Relaxed surfaces of InGa3B4O12 (P21/c)

Miller indices refer to the conventional cell with roughly a = 5.5 Å, b = 9.2 Å, c = 7.2 Å, beta = 103.2°. A slab's termination, or an adsorbate's site, needn't be the most stable one. Unless it was free, the lattice is the bulk crystal's, which may come from another functional.

A (100) slab (16 B, 12 Ga, 4 In and 48 O atoms), relaxed in r2SCAN+rVV10 with the first 38 atoms held:
80
Lattice="7.2175 0 0 0 9.2629 0 0 0 24.0829" pbc="T T F"
O 4.555 1.64 9.869
O 0.946 2.992 9.869
O 1.912 0.927 10.597
O 5.521 3.705 10.597
In 0 0 10.683
Ga 3.609 0 10.683
B 1.834 2.294 10.665
B 5.443 2.337 10.665
Ga 0 4.631 10.683
In 3.609 4.631 10.683
B 1.774 6.926 10.702
B 5.383 6.969 10.702
O 1.697 5.558 10.77
O 5.305 8.336 10.77
O 6.261 1.683 11.543
O 2.652 2.949 11.543
O 6.271 6.271 11.498
O 2.662 7.623 11.498
O 3.855 0.681 12.54
O 0.246 3.95 12.54
O 3.882 5.39 12.675
O 0.273 8.505 12.675
B 4.782 0.019 13.321
O 1.167 1.358 13.327
O 4.776 3.274 13.327
B 1.174 4.612 13.321
Ga 2.972 2.273 13.358
Ga 6.581 2.359 13.358
B 4.775 4.651 13.415
O 1.173 5.989 13.41
Ga 6.585 6.904 13.379
Ga 2.976 6.99 13.379
O 4.781 7.905 13.41
B 1.166 9.244 13.415
O 5.675 0.758 14.062
O 2.066 3.873 14.062
O 5.702 5.313 14.197
O 2.093 8.582 14.197
O 5.052 0.789 7.178
O 1.443 3.843 7.178
O 5.089 5.469 7.243
O 1.48 8.425 7.243
B 6.001 0.103 7.845
B 2.392 4.529 7.845
O 2.409 1.311 7.851
O 6.018 3.32 7.851
B 5.997 4.72 7.906
O 2.412 5.934 7.908
O 6.021 7.96 7.908
B 2.388 9.174 7.906
Ga 4.244 2.213 8.053
Ga 0.636 2.418 8.053
Ga 4.272 6.915 8.088
Ga 0.663 6.979 8.088
O 6.965 0.792 8.616
O 3.356 3.839 8.616
O 6.955 5.365 8.75
O 3.346 8.53 8.75
O 4.54 6.309 9.869
O 0.931 7.586 9.869
O 3.258 6.314 15.226
O 6.867 7.58 15.226
O 3.285 1.612 15.307
O 6.894 3.02 15.307
Ga 5.942 4.712 15.978
Ga 2.333 9.182 15.978
In 5.956 0.034 16.05
O 0.679 0.975 16.141
O 4.287 3.657 16.141
In 2.347 4.598 16.05
B 4.141 6.903 16.144
B 0.532 6.991 16.144
B 4.217 2.256 16.166
B 0.608 2.375 16.166
O 0.446 5.604 16.296
O 4.055 8.29 16.296
O 5.034 6.16 16.819
O 1.426 7.735 16.819
O 5.035 1.583 16.983
O 1.426 3.049 16.983

A (10-1) slab (24 B, 18 Ga, 6 In and 72 O atoms), relaxed in r2SCAN+rVV10:
120
Lattice="8.0134 0 0 0 9.2629 0 0 0 29.0219" pbc="T T F"
O 0.58 7.568 7.22
B 5.451 0.535 7.294
O 4.265 1.268 7.3
B 1.542 6.614 7.309
O 2.89 6.873 7.276
O 5.456 8.424 7.334
O 6.657 1.194 7.408
O 1.13 5.267 7.371
Ga 4.245 7.42 8.26
In 7.958 9.126 8.27
Ga 0.125 4.72 8.717
Ga 4.007 2.155 8.81
O 6.686 3.663 9.237
O 5.482 6.312 9.319
O 3.821 3.914 9.392
B 6.753 2.268 9.455
B 2.623 4.6 9.646
O 2.568 1.338 9.694
O 7.938 1.636 9.659
O 1.465 3.831 9.708
B 6.637 6.984 9.657
O 3.905 8.645 9.719
O 5.542 1.676 9.821
O 7.805 6.254 9.802
O 6.656 8.328 9.843
O 1.515 8.475 9.77
B 2.646 9.213 9.755
O 2.629 5.909 9.882
In 5.347 4.639 10.751
Ga 5.374 0.003 10.939
Ga 1.258 2.297 10.901
Ga 1.355 6.894 10.925
O 1.126 0.728 12.034
O 4.033 0.937 11.995
O 2.808 2.992 12.035
O 7.931 3.25 12.033
O 6.778 0.664 12.135
B 4.008 2.31 12.071
O 5.194 2.988 12.141
B 8.002 4.628 12.137
O 1.19 5.29 12.14
O 6.833 5.36 12.143
B 3.998 6.897 12.112
O 2.806 7.562 12.058
O 5.194 7.596 12.095
O 0.025 7.881 12.15
B 7.982 9.254 12.085
O 4.003 5.529 12.192
Ga 6.638 2.269 13.289
Ga 2.657 4.617 13.281
Ga 6.669 6.968 13.305
In 2.67 9.245 13.323
O 1.332 3.684 14.358
O 6.443 3.864 14.411
O 0.106 6.303 14.441
O 5.3 1.35 14.496
O 0.13 1.623 14.487
B 1.324 2.319 14.479
O 4.077 3.935 14.503
B 5.283 4.602 14.453
O 5.347 5.981 14.526
O 2.503 6.255 14.535
B 1.31 6.95 14.543
O 6.57 8.566 14.519
O 2.527 1.671 14.581
O 4.204 8.496 14.611
B 5.364 9.234 14.569
O 1.301 8.315 14.664
Ga 3.977 2.336 15.717
In 7.977 4.614 15.699
Ga 4.008 6.9 15.733
Ga 7.989 9.248 15.741
O 6.644 0.897 16.83
O 1.443 0.658 16.882
O 3.813 0.729 16.879
B 6.649 2.266 16.91
O 5.453 2.964 16.927
O 2.608 3.249 16.872
B 2.665 4.622 16.937
O 3.869 5.295 16.887
O 5.453 7.619 16.881
B 2.645 9.259 16.885
O 7.84 2.931 16.964
O 1.507 5.36 16.988
O 6.614 5.569 17.027
B 6.639 6.942 16.951
O 7.838 7.624 16.987
O 2.716 7.881 16.989
Ga 1.279 2.263 18.097
Ga 5.272 4.634 18.083
Ga 1.376 6.928 18.121
In 5.3 0.007 18.271
O 0.004 1.277 19.14
O 2.841 1.623 19.22
O 3.99 3.696 19.179
O 5.105 6.308 19.201
O 1.118 3.844 19.252
O 6.742 4.014 19.303
B 8 4.581 19.267
O 0.065 5.969 19.328
O 1.168 8.462 19.314
B 4.01 2.352 19.365
O 2.709 6.267 19.363
B 0.01 9.232 19.376
B 3.894 6.9 19.567
O 6.825 8.545 19.63
O 5.165 1.681 19.703
O 3.96 8.294 19.785
Ga 6.64 6.786 20.212
Ga 2.508 0.089 20.305
Ga 6.401 2.789 20.762
In 2.689 4.495 20.752
O 3.989 5.825 21.614
O 1.504 0.636 21.651
B 1.091 1.982 21.713
O 7.756 2.241 21.746
O 5.191 3.793 21.688
B 5.196 5.167 21.728
O 6.382 5.899 21.722
O 2.054 2.937 21.802

A (11-1) slab (24 B, 18 Ga, 6 In and 72 O atoms), relaxed in r2SCAN+rVV10 with the first 44 atoms held:
120
Lattice="8.0134 0 0 -2.656 10.4495 0 0 0 27.2549" pbc="T T F"
O 4.216 5.297 11.335
O 2.637 0.657 11.511
O 1.317 5.423 11.457
O 5.491 0.908 11.64
O -0.134 0.899 11.749
B 6.684 1.528 11.959
Ga 0 4.106 11.979
B 1.33 6.683 12
Ga 2.679 9.33 11.979
O 0.134 7.312 12.21
O 2.522 7.303 12.319
O 5.376 7.554 12.448
O 6.696 2.788 12.502
O 3.798 2.914 12.624
O 1.427 2.94 12.739
B 2.639 3.546 13.009
B 5.317 8.805 13.027
Ga 1.32 0.975 13.066
Ga 4.015 6.193 13.077
O -1.537 9.483 13.326
O 4.105 9.373 13.37
O 1.362 9.655 13.359
O 2.697 4.736 13.705
O -0.156 4.986 13.837
O 5.469 5.07 13.768
B 4.005 0.371 14.083
In 5.335 2.986 14.123
In 0 8.211 14.123
B -1.349 5.602 14.163
O 2.812 0.987 14.409
O 5.2 0.903 14.478
O -0.041 1.236 14.541
O -1.362 6.767 14.887
O 1.537 6.939 14.92
O 3.908 7.049 14.876
B 0.017 2.426 15.237
Ga 1.336 4.998 15.181
B 2.696 7.617 15.219
Ga 3.998 10.229 15.169
O 1.229 3.032 15.507
O 6.872 3.059 15.622
O 3.973 3.185 15.744
O 2.637 8.868 15.798
O 5.491 9.119 15.927
O -1.455 7.525 7.124
O 3.175 2.749 7.252
O 5.551 3.035 7.4
B 4.296 3.519 7.478
B -1.415 8.823 7.597
O -0.105 9.513 7.794
O 4.155 4.925 7.91
O 5.507 9.487 7.944
Ga 2.798 1.067 7.952
Ga 5.551 6.236 7.964
O 2.564 9.753 8.217
O 1.229 5.166 8.355
O -1.102 5.106 8.53
B 0.12 5.773 8.728
B 5.326 0.512 8.78
O 1.286 1.512 8.941
Ga 6.573 3.164 8.921
Ga 1.311 8.519 8.896
O 6.489 1.21 9.027
O 4.146 1.128 9.237
O 2.839 7.319 9.286
O 0.058 7.039 9.362
O 5.179 7.159 9.617
B 1.324 2.645 9.73
In 2.769 5.192 9.676
B 3.982 7.85 9.817
In 5.355 10.413 9.752
O 0.124 3.208 10.107
O 2.527 3.128 10.161
O 5.28 3.478 10.304
O 3.969 8.979 10.582
O -1.124 9.178 10.638
O 1.228 9.259 10.669
Ga 3.979 2.019 10.936
Ga -1.305 7.242 10.918
B 5.374 4.673 10.991
B 0.02 9.845 10.98
O 6.587 5.273 11.236
O -0.121 9.108 16.082
Ga 2.644 1.865 16.246
Ga 5.304 7.074 16.241
B 3.982 4.46 16.254
B -1.328 9.738 16.255
O 2.801 5.105 16.475
O 5.166 5.074 16.584
O 0.054 5.328 16.696
O 1.337 0.546 16.796
O 6.467 0.668 16.932
O 4.072 0.708 17.042
B 5.296 1.264 17.322
B -0.015 6.54 17.332
Ga 6.722 3.987 17.369
O -1.232 7.182 17.527
Ga 1.283 9.185 17.464
O 4.039 7.386 17.742
O 1.09 7.205 17.804
O 5.416 2.451 18.04
O 2.484 2.826 18.003
O 0.124 2.889 18.117
In -0.02 0.836 18.42
In 2.712 5.913 18.446
B 3.89 8.618 18.389
B 1.321 3.464 18.493
O 2.725 9.204 18.629
O 5.067 9.219 18.828
O 6.597 4.84 18.99
O -0.08 9.462 19.088
Ga 3.957 2.82 19.172
O 1.433 4.564 19.243
Ga -1.486 8.103 19.159
O 4.268 4.731 19.525
B 5.552 5.449 19.532
B 2.523 0.381 19.666
O 3.679 1.115 19.836
O 1.307 0.885 19.953
O 5.611 6.74 20.031

A (11-1) slab (24 B, 18 Ga, 6 In and 72 O atoms), relaxed in r2SCAN+rVV10 with the first 45 atoms held:
120
Lattice="8.0134 0 0 -2.656 10.4495 0 0 0 27.5476" pbc="T T F"
O -1.537 9.483 11.424
O 4.105 9.373 11.468
O 1.362 9.655 11.457
O 2.697 4.736 11.803
O -0.156 4.986 11.935
O 5.469 5.07 11.866
B 4.005 0.371 12.181
In 5.335 2.986 12.221
In 0 8.211 12.221
B -1.349 5.602 12.261
O 2.812 0.987 12.507
O 5.2 0.903 12.576
O -0.041 1.236 12.639
O -1.362 6.767 12.985
O 1.537 6.939 13.018
O 3.908 7.049 12.974
B 0.017 2.426 13.335
Ga 1.336 4.998 13.278
B 2.696 7.617 13.317
Ga 3.998 10.229 13.267
O 1.229 3.032 13.605
O 6.872 3.059 13.72
O 3.973 3.185 13.842
O 2.637 8.868 13.896
O 5.491 9.119 14.025
O -0.134 9.111 14.134
B -1.33 9.739 14.344
Ga 2.656 1.867 14.365
B 3.986 4.445 14.385
Ga 5.335 7.092 14.365
O 2.79 5.073 14.595
O 5.178 5.065 14.704
O 0.019 5.315 14.833
O 1.339 0.549 14.887
O 6.454 0.675 15.009
O 4.083 0.702 15.124
B 5.295 1.308 15.394
B -0.04 6.567 15.412
Ga 6.671 3.955 15.462
Ga 1.32 9.186 15.451
O 1.119 7.244 15.711
O 4.017 7.417 15.744
O -1.252 7.134 15.755
O 5.353 2.498 16.09
O 0.112 2.832 16.153
O 1.046 1.241 7.093
O 3.05 6.852 7.414
O 5.42 7.128 7.716
B 1.223 2.412 7.778
B 4.136 7.557 7.836
O 2.592 2.885 7.89
In 2.839 4.944 8.033
In -2.59 10.247 8.06
O 0.255 3.174 8.294
O 5.105 3.44 8.386
O 3.939 8.868 8.422
O -1.011 9.071 8.705
O 1.324 9.271 8.742
B 0.141 9.807 9.002
Ga 3.974 2.053 9.089
B 5.362 4.587 9.062
Ga -1.449 7.18 9.166
O 6.596 5.197 9.259
O 1.326 5.419 9.438
O 2.632 0.663 9.529
O 4.251 5.284 9.539
O 5.518 0.912 9.56
O -0.155 0.841 9.876
Ga 0.005 4.049 9.939
B 6.679 1.53 9.995
B 1.343 6.665 10.019
Ga 2.676 9.269 9.985
O 0.128 7.254 10.278
O 2.523 7.28 10.394
O 6.68 2.763 10.582
O 5.348 7.554 10.611
O 1.423 2.931 10.84
O 3.766 2.888 10.78
B 2.612 3.535 11.149
Ga 1.317 0.977 11.165
Ga 3.987 6.178 11.213
B 5.312 8.813 11.166
O 2.531 2.738 16.231
B 4.027 8.591 16.435
In -0.078 0.756 16.523
B 1.331 3.346 16.509
In 2.657 5.977 16.485
O 2.84 9.232 16.742
O 5.2 9.117 16.869
O -0.003 9.462 16.916
O 1.333 4.522 17.209
O 4.183 4.715 17.345
O 6.578 4.806 17.317
B 2.699 0.188 17.629
Ga -1.309 8.044 17.63
Ga 4.01 2.766 17.674
B 5.356 5.334 17.679
O 1.538 0.883 17.897
O 3.877 0.793 18
O 6.572 0.95 18.241
O 5.355 6.58 18.285
O 0.117 6.927 18.35
O 2.476 7.009 18.306
Ga 0.066 4.904 18.547
Ga 2.685 9.967 18.55
B 1.278 7.625 18.689
B 6.488 2.263 18.759
O 5.347 2.903 18.946
O -0.304 2.915 19.001
O 1.375 8.848 19.24
O -1.504 8.911 19.252
O 2.559 3.13 19.427
Ga 1.153 1.823 19.489
Ga 3.932 6.997 19.457
O 4.151 8.946 19.666
B 5.489 9.605 19.752
B 2.438 4.522 19.871
O 1.178 5.033 19.988
O 3.558 5.298 20.118
O 0.263 0.416 20.307
